Relaxed structures from a DFT study of an adlayer of Cp on Al-terminated Al3Ta(110)

They can include metastable forms and reference structures, such as a clean host or a free molecule. Learned potentials proposed many of the starting structures, and made any amorphous part.

A slab (Al66C25H25Ta18), relaxed in rev-vdW-DF2 with the first 48 atoms held:
134
Lattice="10.8783 0 0 -2.7196 12.8247 0 0 0 27.5" pbc="T T F"
Al 1.36 2.138 6
Al 4.079 2.138 6
Al 6.799 2.138 6
Al 9.518 2.138 6
Al -1.36 6.412 6
Al 1.36 6.412 6
Al 4.079 6.412 6
Al 6.799 6.412 6
Al -1.36 10.687 6
Al 1.36 10.687 6
Al 4.079 10.687 6
Al 6.799 10.687 6
Al 0 0 7.36
Ta 2.72 0 7.36
Al 5.439 0 7.36
Ta 8.159 0 7.36
Ta 0 4.275 7.36
Al 2.72 4.275 7.36
Ta 5.439 4.275 7.36
Al 8.159 4.275 7.36
Al 0 8.55 7.36
Ta 2.72 8.55 7.36
Al 5.439 8.55 7.36
Ta 8.159 8.55 7.36
Al 1.36 2.138 8.72
Al 4.079 2.138 8.72
Al 6.799 2.138 8.72
Al 9.518 2.138 8.72
Al -1.36 6.412 8.72
Al 1.36 6.412 8.72
Al 4.079 6.412 8.72
Al 6.799 6.412 8.72
Al -1.36 10.687 8.72
Al 1.36 10.687 8.72
Al 4.079 10.687 8.72
Al 6.799 10.687 8.72
Ta 0 0 10.079
Al 2.72 0 10.079
Ta 5.439 0 10.079
Al 8.159 0 10.079
Al 0 4.275 10.079
Ta 2.72 4.275 10.079
Al 5.439 4.275 10.079
Ta 8.159 4.275 10.079
Ta 0 8.55 10.079
Al 2.72 8.55 10.079
Ta 5.439 8.55 10.079
Al 8.159 8.55 10.079
Al 1.363 2.133 11.423
Al 4.078 2.131 11.44
Al 6.796 2.136 11.43
Al 9.512 2.139 11.426
Al -1.36 6.418 11.427
Al 1.363 6.417 11.428
Al 4.078 6.412 11.419
Al 6.804 6.411 11.417
Al -1.363 10.683 11.431
Al 1.362 10.687 11.428
Al 4.079 10.688 11.398
Al 6.799 10.684 11.406
Ta -0.001 4.287 12.727
Ta 5.441 4.263 12.738
Ta 8.157 8.542 12.741
Ta 2.728 8.551 12.738
Ta -0.004 12.817 12.719
Ta 8.153 0.003 12.765
Al 0.01 0.006 13.012
Al 5.419 0.012 12.977
Al 0.002 8.55 12.954
Al 5.443 8.517 12.965
Al 2.72 4.265 13.081
Al 8.16 4.266 13.068
Al 4.098 10.668 14.01
Al 6.805 10.671 14.025
Al 1.36 2.108 14.129
Al 9.515 2.107 14.149
Al 4.074 6.438 14.133
Al 6.795 6.439 14.129
Al 4.072 2.149 14.178
Al 6.769 2.156 14.157
Al -1.354 6.383 14.155
Al 1.36 6.386 14.151
Al -1.366 10.667 14.156
Al 1.388 10.656 14.165
H -1.141 11.982 16.032
H -1.33 7.943 16.08
H 1.271 7.956 16.064
H 1.474 11.895 16.117
H 6.434 0.5 16.163
H 9.484 3.219 16.248
C -0.754 7.03 16.233
C 0.705 7.04 16.231
H 3.788 0.861 16.293
C 5.951 1.462 16.342
C 4.513 1.672 16.332
C 10.061 2.285 16.258
H 1.198 3.284 16.293
C 4.715 6.499 16.315
C 6.179 6.528 16.307
C 0.86 11.012 16.325
C -0.61 11.057 16.289
C 0.645 2.345 16.378
H 4.152 5.57 16.438
H 6.777 5.623 16.439
C 4.283 7.784 16.716
C 6.561 7.831 16.709
H 3.247 8.098 16.811
H 7.585 8.186 16.798
C 5.408 8.606 16.914
H 8.632 0.743 17.048
C 9.653 1.109 16.961
C 6.527 2.576 16.997
C 4.271 2.902 17.014
C 1.125 5.958 17.049
C 1.043 1.233 17.141
C -1.154 5.942 17.056
H 7.585 2.721 17.2
H 3.287 3.328 17.21
H 5.387 9.663 17.178
H 2.159 5.703 17.278
H 8.696 5.67 17.293
C -1.063 10.179 17.304
H 2.061 1.001 17.446
C 5.496 3.452 17.395
C 1.212 10.122 17.372
C -0.098 0.461 17.461
C -0.01 5.283 17.528
H -2.109 9.976 17.535
H 2.232 9.89 17.679
H 5.635 4.391 17.924
C 0.044 9.6 17.945
H 8.069 12.341 17.999
H -0.003 4.392 18.152
H 0.002 8.841 18.725

A slab (Al66C25H25Ta18), relaxed in rev-vdW-DF2 with the first 48 atoms held:
134
Lattice="10.8783 0 0 -2.7196 12.8247 0 0 0 27.5" pbc="T T F"
Al 1.36 2.138 6
Al 4.079 2.138 6
Al 6.799 2.138 6
Al 9.518 2.138 6
Al -1.36 6.412 6
Al 1.36 6.412 6
Al 4.079 6.412 6
Al 6.799 6.412 6
Al -1.36 10.687 6
Al 1.36 10.687 6
Al 4.079 10.687 6
Al 6.799 10.687 6
Al 0 0 7.36
Ta 2.72 0 7.36
Al 5.439 0 7.36
Ta 8.159 0 7.36
Ta 0 4.275 7.36
Al 2.72 4.275 7.36
Ta 5.439 4.275 7.36
Al 8.159 4.275 7.36
Al 0 8.55 7.36
Ta 2.72 8.55 7.36
Al 5.439 8.55 7.36
Ta 8.159 8.55 7.36
Al 1.36 2.138 8.72
Al 4.079 2.138 8.72
Al 6.799 2.138 8.72
Al 9.518 2.138 8.72
Al -1.36 6.412 8.72
Al 1.36 6.412 8.72
Al 4.079 6.412 8.72
Al 6.799 6.412 8.72
Al -1.36 10.687 8.72
Al 1.36 10.687 8.72
Al 4.079 10.687 8.72
Al 6.799 10.687 8.72
Ta 0 0 10.079
Al 2.72 0 10.079
Ta 5.439 0 10.079
Al 8.159 0 10.079
Al 0 4.275 10.079
Ta 2.72 4.275 10.079
Al 5.439 4.275 10.079
Ta 8.159 4.275 10.079
Ta 0 8.55 10.079
Al 2.72 8.55 10.079
Ta 5.439 8.55 10.079
Al 8.159 8.55 10.079
Al 1.355 2.137 11.429
Al 4.085 2.135 11.433
Al 6.797 2.139 11.431
Al 9.522 2.14 11.429
Al 1.363 6.411 11.437
Al 4.077 6.407 11.436
Al 6.8 6.404 11.423
Al 9.513 6.41 11.431
Al -1.353 10.686 11.432
Al 1.355 10.685 11.432
Al 4.079 10.687 11.408
Al 6.799 10.687 11.409
Ta 2.721 0.006 12.731
Ta 5.442 4.264 12.749
Ta 8.163 0.022 12.756
Ta -0.004 4.286 12.752
Ta 2.725 8.545 12.768
Ta 8.152 8.549 12.753
Al 5.438 0.043 12.943
Al 0.006 0.043 12.958
Al 2.721 4.299 12.976
Al 8.157 4.287 12.985
Al 5.439 8.535 13.016
Al 0 8.577 12.98
Al 4.096 10.693 14.027
Al 6.8 10.685 14.033
Al 6.792 6.43 14.135
Al 1.36 2.163 14.158
Al 4.081 2.155 14.17
Al 6.796 2.154 14.184
Al 9.545 2.169 14.179
Al 1.355 6.422 14.185
Al 4.071 6.432 14.179
Al 9.504 6.434 14.169
Al -1.36 10.759 14.154
Al 1.375 10.759 14.161
H 5.433 0.005 15.699
H 2.76 4.385 15.776
H -1.177 9.184 15.94
H 1.338 0.622 16.127
H 9.584 0.562 16.132
C 5.452 1.016 16.096
C 2.729 5.41 16.132
H 1.459 9.29 16.051
H 6.682 5.105 16.191
C 7.308 5.998 16.246
C -0.633 10.098 16.176
C 0.822 10.155 16.237
C 0.73 1.511 16.299
C 10.152 1.482 16.288
H 9.31 4.973 16.28
C 8.758 5.913 16.334
H 3.315 1.374 16.524
C 6.62 1.719 16.495
C 4.316 1.789 16.47
C 1.561 6.118 16.527
C 3.864 6.21 16.464
H 7.598 1.252 16.553
H 0.578 5.661 16.584
H 4.866 5.802 16.554
C 6.935 7.251 16.816
H 5.928 7.648 16.892
C 9.201 7.101 16.963
C -1.122 11.131 17.015
C 1.115 2.629 17.079
C 9.721 2.596 17.064
C 3.376 7.377 17.136
C 1.154 11.207 17.128
C 4.801 2.933 17.181
C 6.187 2.889 17.201
H -0.647 7.347 17.205
C 1.991 7.307 17.192
C 8.089 7.924 17.222
H -2.174 11.362 17.188
H 2.132 2.924 17.32
H 8.694 2.864 17.283
H 2.163 11.492 17.421
C -0.036 3.302 17.514
H 3.983 8.184 17.541
H 4.191 3.713 17.631
C -0.029 11.818 17.573
H 6.83 3.619 17.688
H 1.344 8.033 17.677
H 8.121 8.919 17.659
H -0.056 4.205 18.119
H -0.091 12.676 18.24

A slab (Al66C25H25Ta18), relaxed in rev-vdW-DF2 with the first 48 atoms held:
134
Lattice="10.8783 0 0 -2.7196 12.8247 0 0 0 27.5" pbc="T T F"
Al 1.36 2.138 6
Al 4.079 2.138 6
Al 6.799 2.138 6
Al 9.518 2.138 6
Al -1.36 6.412 6
Al 1.36 6.412 6
Al 4.079 6.412 6
Al 6.799 6.412 6
Al -1.36 10.687 6
Al 1.36 10.687 6
Al 4.079 10.687 6
Al 6.799 10.687 6
Al 0 0 7.36
Ta 2.72 0 7.36
Al 5.439 0 7.36
Ta 8.159 0 7.36
Ta 0 4.275 7.36
Al 2.72 4.275 7.36
Ta 5.439 4.275 7.36
Al 8.159 4.275 7.36
Al 0 8.55 7.36
Ta 2.72 8.55 7.36
Al 5.439 8.55 7.36
Ta 8.159 8.55 7.36
Al 1.36 2.138 8.72
Al 4.079 2.138 8.72
Al 6.799 2.138 8.72
Al 9.518 2.138 8.72
Al -1.36 6.412 8.72
Al 1.36 6.412 8.72
Al 4.079 6.412 8.72
Al 6.799 6.412 8.72
Al -1.36 10.687 8.72
Al 1.36 10.687 8.72
Al 4.079 10.687 8.72
Al 6.799 10.687 8.72
Ta 0 0 10.079
Al 2.72 0 10.079
Ta 5.439 0 10.079
Al 8.159 0 10.079
Al 0 4.275 10.079
Ta 2.72 4.275 10.079
Al 5.439 4.275 10.079
Ta 8.159 4.275 10.079
Ta 0 8.55 10.079
Al 2.72 8.55 10.079
Ta 5.439 8.55 10.079
Al 8.159 8.55 10.079
Al 1.355 2.137 11.416
Al 4.079 2.13 11.436
Al 6.79 2.137 11.422
Al 9.516 2.14 11.42
Al 1.362 6.412 11.427
Al 4.079 6.406 11.431
Al 6.803 6.405 11.431
Al 9.515 6.413 11.432
Al -1.359 10.686 11.431
Al 1.352 10.686 11.444
Al 4.084 10.687 11.392
Al 6.805 10.683 11.419
Ta -0.005 4.299 12.716
Ta 5.434 4.266 12.738
Ta 2.736 8.558 12.746
Ta -0.013 12.822 12.743
Ta 8.158 0.02 12.76
Ta 8.163 8.539 12.78
Al 5.432 0.029 12.95
Al -0.007 0.045 13.018
Al 2.71 4.288 12.994
Al 8.158 4.287 12.968
Al 5.445 8.52 13.021
Al 0.015 8.577 12.981
Al 4.12 10.686 13.994
Al 1.34 2.133 14.128
Al -1.351 10.716 14.137
Al 6.817 10.681 14.051
Al 4.06 2.156 14.177
Al 6.765 2.167 14.152
Al 9.507 2.171 14.16
Al -1.357 6.396 14.175
Al 1.362 6.444 14.161
Al 4.066 6.426 14.165
Al 6.793 6.416 14.166
Al 1.38 10.767 14.202
H 7.977 4.343 15.802
H -0.378 8.802 15.783
H 6.578 0.48 16.096
H 3.952 0.613 16.125
C 8.061 5.369 16.144
H 2.145 9.507 16.098
H 1.475 4.947 16.183
H 4.099 5.047 16.181
C 6.032 1.401 16.3
C 4.582 1.492 16.261
C 0.626 2.25 16.325
C 2.035 5.867 16.349
C 3.493 5.953 16.264
C -0.052 9.726 16.255
C 1.321 10.203 16.263
C 10.045 2.343 16.35
C 6.95 6.214 16.423
H 1.279 3.113 16.46
H 9.522 3.283 16.524
H 5.938 5.832 16.503
C 9.246 6.055 16.525
H -0.659 5.579 16.629
H 1.969 0.522 16.736
C 0.963 0.925 16.681
C 9.572 1.061 16.739
C 10.659 0.194 16.889
H 8.531 0.775 16.859
C 4.223 2.644 17.015
C 3.863 7.103 17.03
C 7.462 7.398 17.044
C 6.495 2.501 17.063
C 8.841 7.291 17.124
H 7.868 11.959 17.11
H 3.207 2.976 17.223
C 1.598 6.94 17.156
H 4.871 7.477 17.178
C -0.771 10.471 17.196
H 7.529 2.71 17.325
C 1.384 11.219 17.277
H 0.573 7.155 17.438
H 6.873 8.25 17.383
H -1.824 10.334 17.43
C 5.391 3.272 17.468
C 2.715 7.701 17.547
H -1.376 8.03 17.561
H 2.284 11.756 17.574
C 0.117 11.385 17.825
H 5.438 4.187 18.054
H 2.683 8.605 18.15
H -0.154 12.099 18.602

A slab (Al66C25H25Ta18), relaxed in rev-vdW-DF2 with the first 48 atoms held:
134
Lattice="10.8783 0 0 -2.7196 12.8247 0 0 0 27.5" pbc="T T F"
Al 1.36 2.138 6
Al 4.079 2.138 6
Al 6.799 2.138 6
Al 9.518 2.138 6
Al -1.36 6.412 6
Al 1.36 6.412 6
Al 4.079 6.412 6
Al 6.799 6.412 6
Al -1.36 10.687 6
Al 1.36 10.687 6
Al 4.079 10.687 6
Al 6.799 10.687 6
Al 0 0 7.36
Ta 2.72 0 7.36
Al 5.439 0 7.36
Ta 8.159 0 7.36
Ta 0 4.275 7.36
Al 2.72 4.275 7.36
Ta 5.439 4.275 7.36
Al 8.159 4.275 7.36
Al 0 8.55 7.36
Ta 2.72 8.55 7.36
Al 5.439 8.55 7.36
Ta 8.159 8.55 7.36
Al 1.36 2.138 8.72
Al 4.079 2.138 8.72
Al 6.799 2.138 8.72
Al 9.518 2.138 8.72
Al -1.36 6.412 8.72
Al 1.36 6.412 8.72
Al 4.079 6.412 8.72
Al 6.799 6.412 8.72
Al -1.36 10.687 8.72
Al 1.36 10.687 8.72
Al 4.079 10.687 8.72
Al 6.799 10.687 8.72
Ta 0 0 10.079
Al 2.72 0 10.079
Ta 5.439 0 10.079
Al 8.159 0 10.079
Al 0 4.275 10.079
Ta 2.72 4.275 10.079
Al 5.439 4.275 10.079
Ta 8.159 4.275 10.079
Ta 0 8.55 10.079
Al 2.72 8.55 10.079
Ta 5.439 8.55 10.079
Al 8.159 8.55 10.079
Al 1.358 2.138 11.405
Al 4.083 2.135 11.433
Al 6.792 2.138 11.432
Al 9.517 2.136 11.409
Al 1.363 6.416 11.428
Al 4.076 6.412 11.426
Al 6.806 6.41 11.438
Al 9.517 6.414 11.431
Al -1.356 10.682 11.437
Al 1.357 10.687 11.437
Al 4.085 10.685 11.43
Al 6.8 10.679 11.422
Ta 5.437 4.283 12.731
Ta 2.725 8.563 12.75
Ta 0 4.295 12.756
Ta 8.168 8.54 12.751
Ta -0.009 12.823 12.766
Ta 5.442 12.823 12.753
Al 8.155 4.318 12.947
Al 5.437 0.031 12.982
Al 2.719 4.319 12.955
Al 0.005 8.575 12.977
Al 5.449 8.563 12.988
Al 8.155 12.807 13.013
Al 1.333 2.14 14.023
Al 9.506 2.136 14.032
Al 6.81 10.706 14.134
Al 4.053 2.221 14.161
Al 6.786 2.205 14.158
Al -1.361 6.429 14.178
Al 1.383 6.45 14.175
Al 4.079 6.444 14.151
Al 6.806 6.422 14.186
Al -1.346 10.706 14.181
Al 1.373 10.701 14.187
Al 4.102 10.709 14.164
H 8.244 4.264 15.729
H -0.02 8.655 15.793
H 6.447 0.594 15.948
H 3.813 0.814 16.064
H 4.066 4.919 16.066
C 8.223 5.279 16.116
C 0.014 9.684 16.138
C 5.937 1.52 16.208
C 4.487 1.656 16.228
H 1.439 4.866 16.185
C 3.472 5.817 16.242
H 6.958 9.42 16.204
C 6.323 10.307 16.246
C 2.017 5.782 16.328
H 4.327 9.269 16.295
C 4.875 10.21 16.343
H 6.071 5.559 16.526
C 7.055 6.013 16.469
C 9.358 6.033 16.513
C 1.187 10.394 16.513
C -1.115 10.488 16.477
H -0.52 5.615 16.57
H 2.169 9.935 16.568
H -2.118 10.086 16.577
C 6.687 11.576 16.788
H 7.691 11.983 16.848
C 6.46 2.53 17.048
C 3.9 6.94 16.998
C 4.423 11.405 16.95
C 4.19 2.739 17.099
C 1.632 6.882 17.14
C -0.619 11.66 17.132
H 4.93 7.246 17.152
C 7.493 7.179 17.178
C 8.879 7.195 17.2
C 0.767 11.59 17.173
H 3.393 11.637 17.201
C 5.528 12.246 17.183
H 7.517 2.701 17.254
H 3.189 3.088 17.353
H 0.621 7.134 17.442
C 2.777 7.598 17.515
H -1.221 12.472 17.537
H 8.207 0.425 17.599
C 5.392 3.282 17.573
H 6.85 7.925 17.641
H 1.422 12.321 17.639
H -1.387 7.966 17.662
H 2.791 8.498 18.125
H 5.485 4.139 18.238

A slab (Al66C30H30Ta18), relaxed in rev-vdW-DF2 with the first 48 atoms held:
144
Lattice="10.8783 0 0 -2.7196 12.8247 0 0 0 27.5" pbc="T T F"
Al 1.36 2.138 6
Al 4.079 2.138 6
Al 6.799 2.138 6
Al 9.518 2.138 6
Al -1.36 6.412 6
Al 1.36 6.412 6
Al 4.079 6.412 6
Al 6.799 6.412 6
Al -1.36 10.687 6
Al 1.36 10.687 6
Al 4.079 10.687 6
Al 6.799 10.687 6
Al 0 0 7.36
Ta 2.72 0 7.36
Al 5.439 0 7.36
Ta 8.159 0 7.36
Ta 0 4.275 7.36
Al 2.72 4.275 7.36
Ta 5.439 4.275 7.36
Al 8.159 4.275 7.36
Al 0 8.55 7.36
Ta 2.72 8.55 7.36
Al 5.439 8.55 7.36
Ta 8.159 8.55 7.36
Al 1.36 2.138 8.72
Al 4.079 2.138 8.72
Al 6.799 2.138 8.72
Al 9.518 2.138 8.72
Al -1.36 6.412 8.72
Al 1.36 6.412 8.72
Al 4.079 6.412 8.72
Al 6.799 6.412 8.72
Al -1.36 10.687 8.72
Al 1.36 10.687 8.72
Al 4.079 10.687 8.72
Al 6.799 10.687 8.72
Ta 0 0 10.079
Al 2.72 0 10.079
Ta 5.439 0 10.079
Al 8.159 0 10.079
Al 0 4.275 10.079
Ta 2.72 4.275 10.079
Al 5.439 4.275 10.079
Ta 8.159 4.275 10.079
Ta 0 8.55 10.079
Al 2.72 8.55 10.079
Ta 5.439 8.55 10.079
Al 8.159 8.55 10.079
Al 1.358 2.137 11.394
Al 4.084 2.132 11.427
Al 6.797 2.131 11.43
Al -1.357 6.404 11.433
Al 1.36 6.41 11.425
Al 4.076 6.405 11.418
Al 6.809 6.401 11.427
Al -1.362 10.681 11.424
Al 1.353 10.685 11.422
Al 4.071 10.696 11.423
Al 6.802 10.697 11.405
Al 9.518 2.137 11.464
Ta 0.015 4.281 12.729
Ta 5.445 4.279 12.724
Ta 2.708 8.549 12.728
Ta 8.163 8.53 12.733
Ta -0.01 12.813 12.747
Ta 8.149 0.027 12.9
Al 0.001 0.022 12.985
Al 5.421 0.022 12.966
Al 2.727 4.328 12.98
Al 8.176 4.287 12.965
Al -0.005 8.543 12.968
Al 5.435 8.522 13.007
Al 1.391 2.139 14.014
Al 6.859 10.584 14.032
Al 4.05 2.212 14.129
Al 4.072 6.445 14.137
Al 4.01 10.564 14.075
Al -1.342 10.697 14.137
Al 1.319 10.693 14.142
Al 6.736 2.259 14.179
Al -1.351 6.42 14.178
Al 1.375 6.427 14.157
Al 6.801 6.437 14.151
Al 9.602 2.212 14.293
H 8.174 0.271 14.923
C 5.487 11.99 15.312
H 7.93 4.406 15.749
H 0.314 8.739 15.827
H 4.322 0.614 15.909
H 7.638 12.078 15.885
C 6.686 11.564 16.013
H 3.369 11.857 16.04
C 8.057 5.417 16.119
C 0.124 9.764 16.134
C 4.378 11.453 16.09
C 4.767 1.577 16.165
H 0.976 3.333 16.237
H 4.212 5.213 16.175
C 3.561 6.088 16.233
H 1.623 4.948 16.293
H 8.783 9.785 16.322
C -1.171 10.362 16.317
H 6.9 0.963 16.377
C 6.195 1.79 16.358
C 9.809 2.379 16.437
H 9.225 3.311 16.392
C 2.121 5.91 16.376
C 9.277 6.062 16.477
C 6.979 6.277 16.457
H -0.648 5.544 16.568
H 5.955 5.936 16.555
C 1.088 10.663 16.648
C 0.356 2.598 16.745
H 2.141 10.426 16.759
C 4.093 2.614 16.855
H 3.014 2.738 16.904
C 3.884 7.312 16.898
H 4.869 7.768 16.959
C -0.963 11.597 17.005
C 1.639 6.999 17.128
C 8.919 7.296 17.109
C 7.539 7.434 17.079
C 6.321 2.924 17.209
C 4.913 10.757 17.209
C 6.3 10.828 17.164
C 0.4 11.777 17.204
H -1.74 12.287 17.321
C 2.712 7.865 17.412
C 9.365 1.458 17.485
C 5.051 3.439 17.479
H 0.617 7.136 17.463
H -1.266 8.018 17.53
H 6.973 8.28 17.46
H 8.352 1.097 17.632
H 7.253 3.314 17.61
H 0.861 12.62 17.712
C 0.708 1.846 17.843
H 6.987 10.443 17.915
H 2.63 8.795 17.966
H 4.327 10.281 17.993
H 4.833 4.309 18.095
C 10.424 1.144 18.302
H 1.695 1.785 18.3
H 10.391 0.468 19.156

A slab (Al66C30H30Ta18), relaxed in rev-vdW-DF2 with the first 48 atoms held:
144
Lattice="10.8783 0 0 -2.7196 12.8247 0 0 0 27.5" pbc="T T F"
Al 1.36 2.138 6
Al 4.079 2.138 6
Al 6.799 2.138 6
Al 9.518 2.138 6
Al -1.36 6.412 6
Al 1.36 6.412 6
Al 4.079 6.412 6
Al 6.799 6.412 6
Al -1.36 10.687 6
Al 1.36 10.687 6
Al 4.079 10.687 6
Al 6.799 10.687 6
Al 0 0 7.36
Ta 2.72 0 7.36
Al 5.439 0 7.36
Ta 8.159 0 7.36
Ta 0 4.275 7.36
Al 2.72 4.275 7.36
Ta 5.439 4.275 7.36
Al 8.159 4.275 7.36
Al 0 8.55 7.36
Ta 2.72 8.55 7.36
Al 5.439 8.55 7.36
Ta 8.159 8.55 7.36
Al 1.36 2.138 8.72
Al 4.079 2.138 8.72
Al 6.799 2.138 8.72
Al 9.518 2.138 8.72
Al -1.36 6.412 8.72
Al 1.36 6.412 8.72
Al 4.079 6.412 8.72
Al 6.799 6.412 8.72
Al -1.36 10.687 8.72
Al 1.36 10.687 8.72
Al 4.079 10.687 8.72
Al 6.799 10.687 8.72
Ta 0 0 10.079
Al 2.72 0 10.079
Ta 5.439 0 10.079
Al 8.159 0 10.079
Al 0 4.275 10.079
Ta 2.72 4.275 10.079
Al 5.439 4.275 10.079
Ta 8.159 4.275 10.079
Ta 0 8.55 10.079
Al 2.72 8.55 10.079
Ta 5.439 8.55 10.079
Al 8.159 8.55 10.079
Al 4.08 2.136 11.37
Al 9.52 2.139 11.366
Al 1.349 6.418 11.427
Al 4.077 6.417 11.422
Al 6.792 6.418 11.421
Al 9.511 6.417 11.437
Al -1.357 10.69 11.435
Al 1.37 10.693 11.429
Al 4.084 10.692 11.423
Al 6.812 10.692 11.434
Al 1.364 2.131 11.498
Al 6.805 2.131 11.493
Ta 5.422 4.274 12.742
Ta 2.716 8.55 12.726
Ta 8.151 8.559 12.746
Ta 0.03 12.813 12.735
Ta 5.471 12.813 12.729
Ta -0.02 4.288 12.761
Al 2.697 4.266 13.039
Al 8.133 4.261 13.049
Al -0.004 8.537 12.977
Al 5.432 8.543 12.977
Al -2.678 12.807 12.961
Al 2.755 12.805 12.972
Al 9.54 2.126 13.938
Al 4.09 2.128 13.952
Al 4.077 6.402 14.128
Al 6.785 6.398 14.135
Al 1.349 6.407 14.155
Al 9.506 6.419 14.17
Al 4.061 10.643 14.164
Al -1.38 10.656 14.199
Al 1.356 10.659 14.165
Al 6.792 10.674 14.176
Al 6.786 2.13 14.366
Al 1.357 2.172 14.377
H 7.965 12.762 15.746
H 7.655 0.635 15.905
H 0.015 8.454 15.914
H 1.868 0.588 16.001
C 8.013 11.747 16.127
C 4.685 6.793 16.243
C 6.138 6.824 16.239
C 0.007 7.396 16.157
H 4.003 12.014 16.2
H 1.406 12.172 16.204
H 4.072 7.69 16.319
H 6.722 7.743 16.277
C 3.392 11.116 16.259
C 1.933 11.223 16.325
C 7.226 1.538 16.373
C 1.722 1.605 16.399
H 3.92 2.229 16.44
H 9.161 2.728 16.445
C -1.143 6.611 16.443
C 1.157 6.581 16.371
H 2.154 6.99 16.503
C -1.681 11.014 16.466
C 4.302 5.469 16.603
C 6.577 5.52 16.596
H 8.746 7.036 16.6
C 6.892 11.005 16.574
H -0.704 11.482 16.566
H 3.289 5.093 16.711
H 7.604 5.187 16.703
H 5.891 11.419 16.651
C 5.456 4.696 16.773
C 0.699 5.306 16.836
C 2.944 2.224 16.93
C -0.685 5.33 16.889
C 8.245 2.421 16.953
H 5.49 3.639 17.019
C 3.753 9.987 17.044
H 1.322 4.453 17.087
H 9.561 4.509 17.203
H 4.766 9.636 17.218
C 8.77 9.862 17.203
C 1.491 10.162 17.155
C 7.386 9.859 17.269
H 5.379 0.7 17.416
C 6.255 1.34 17.456
H -0.272 1.353 17.474
C 0.74 1.75 17.478
H 0.468 9.983 17.468
C 2.595 9.394 17.555
H -1.46 9.114 17.651
H 6.783 9.127 17.802
C 2.684 2.742 18.175
C 7.874 2.763 18.229
H 2.554 8.505 18.182
C 6.64 2.087 18.539
C 1.315 2.444 18.514
H 3.393 3.28 18.805
H 8.416 3.426 18.905
H 0.821 2.729 19.442
H 6.1 2.167 19.482

A slab (Al66C30H30Ta18), relaxed in rev-vdW-DF2 with the first 48 atoms held:
144
Lattice="10.8783 0 0 -2.7196 12.8247 0 0 0 27.5" pbc="T T F"
Al 1.36 2.138 6
Al 4.079 2.138 6
Al 6.799 2.138 6
Al 9.518 2.138 6
Al -1.36 6.412 6
Al 1.36 6.412 6
Al 4.079 6.412 6
Al 6.799 6.412 6
Al -1.36 10.687 6
Al 1.36 10.687 6
Al 4.079 10.687 6
Al 6.799 10.687 6
Al 0 0 7.36
Ta 2.72 0 7.36
Al 5.439 0 7.36
Ta 8.159 0 7.36
Ta 0 4.275 7.36
Al 2.72 4.275 7.36
Ta 5.439 4.275 7.36
Al 8.159 4.275 7.36
Al 0 8.55 7.36
Ta 2.72 8.55 7.36
Al 5.439 8.55 7.36
Ta 8.159 8.55 7.36
Al 1.36 2.138 8.72
Al 4.079 2.138 8.72
Al 6.799 2.138 8.72
Al 9.518 2.138 8.72
Al -1.36 6.412 8.72
Al 1.36 6.412 8.72
Al 4.079 6.412 8.72
Al 6.799 6.412 8.72
Al -1.36 10.687 8.72
Al 1.36 10.687 8.72
Al 4.079 10.687 8.72
Al 6.799 10.687 8.72
Ta 0 0 10.079
Al 2.72 0 10.079
Ta 5.439 0 10.079
Al 8.159 0 10.079
Al 0 4.275 10.079
Ta 2.72 4.275 10.079
Al 5.439 4.275 10.079
Ta 8.159 4.275 10.079
Ta 0 8.55 10.079
Al 2.72 8.55 10.079
Ta 5.439 8.55 10.079
Al 8.159 8.55 10.079
Al 1.355 2.137 11.361
Al 4.083 2.138 11.431
Al 6.797 2.13 11.44
Al -1.357 6.404 11.438
Al 1.361 6.412 11.429
Al 4.077 6.405 11.413
Al 6.809 6.401 11.435
Al -1.365 10.681 11.433
Al 1.353 10.688 11.413
Al 4.072 10.696 11.423
Al 6.799 10.693 11.401
Al 9.518 2.129 11.475
Ta 2.704 0 12.734
Ta 0.02 4.276 12.735
Ta 5.444 4.281 12.726
Ta 2.704 8.546 12.735
Ta 8.164 8.526 12.742
Ta 8.14 0.013 12.899
Al 5.415 0.036 12.966
Al 10.869 0.011 12.96
Al 2.735 4.337 12.968
Al 8.173 4.291 12.982
Al 5.433 8.507 13.002
Al -0.008 8.551 13.001
Al 1.406 2.15 13.925
Al 6.855 10.557 14.024
Al 4.052 2.203 14.146
Al 4.081 6.433 14.129
Al 3.986 10.579 14.07
Al 1.308 10.707 14.112
Al 6.736 2.276 14.212
Al -1.341 6.411 14.191
Al 1.385 6.43 14.168
Al 6.815 6.41 14.179
Al -1.338 10.727 14.171
Al 9.579 2.239 14.313
H 8.182 0.251 14.919
C 5.445 11.958 15.298
H 4.37 0.514 15.911
H 8.215 4.317 15.902
H 7.601 11.912 15.86
H -0.144 1.002 15.985
H 0.467 9.043 16.026
C 6.624 11.455 15.99
H 3.327 11.92 16.023
C 4.324 11.494 16.1
C 4.745 1.504 16.17
H 0.793 3.481 16.241
H 4.277 5.228 16.214
C 8.216 5.369 16.177
C 3.616 6.094 16.238
C 0.167 10.051 16.303
C -1.204 10.53 16.349
H 6.929 1.073 16.43
C 6.152 1.834 16.369
C 10.126 1.847 16.358
H 1.685 4.964 16.372
C 2.179 5.931 16.368
C 7.069 6.174 16.446
H -2.054 9.845 16.353
C 9.372 6.129 16.491
H -0.525 5.679 16.6
H 6.073 5.763 16.587
C 3.934 7.389 16.746
C 0.038 2.986 16.845
H 4.922 7.841 16.773
H 2.892 2.489 16.934
C 3.981 2.478 16.86
C 1.682 7.113 16.96
C 7.543 7.404 17.007
C 8.928 7.372 17.044
C 0.97 11.005 16.955
C 2.749 8.01 17.148
H 2.037 10.919 17.131
C -1.173 11.76 17.091
C 6.177 2.98 17.215
C 4.826 10.796 17.232
C 6.213 10.777 17.167
H 0.654 7.292 17.255
H 6.917 8.23 17.333
H -1.307 8.161 17.424
C 0.141 12.048 17.434
H -2.032 12.359 17.389
H 8.596 0.643 17.542
C 9.248 1.511 17.486
C 4.868 3.378 17.49
H 2.653 9.011 17.548
H 7.081 3.439 17.607
H 6.886 10.368 17.919
H 3.195 0.095 17.991
H 4.227 10.381 18.038
C -0.391 3.338 18.098
H 4.574 4.218 18.118
C 9.45 2.419 18.496
H -0.03 4.179 18.692
H 8.922 2.441 19.449
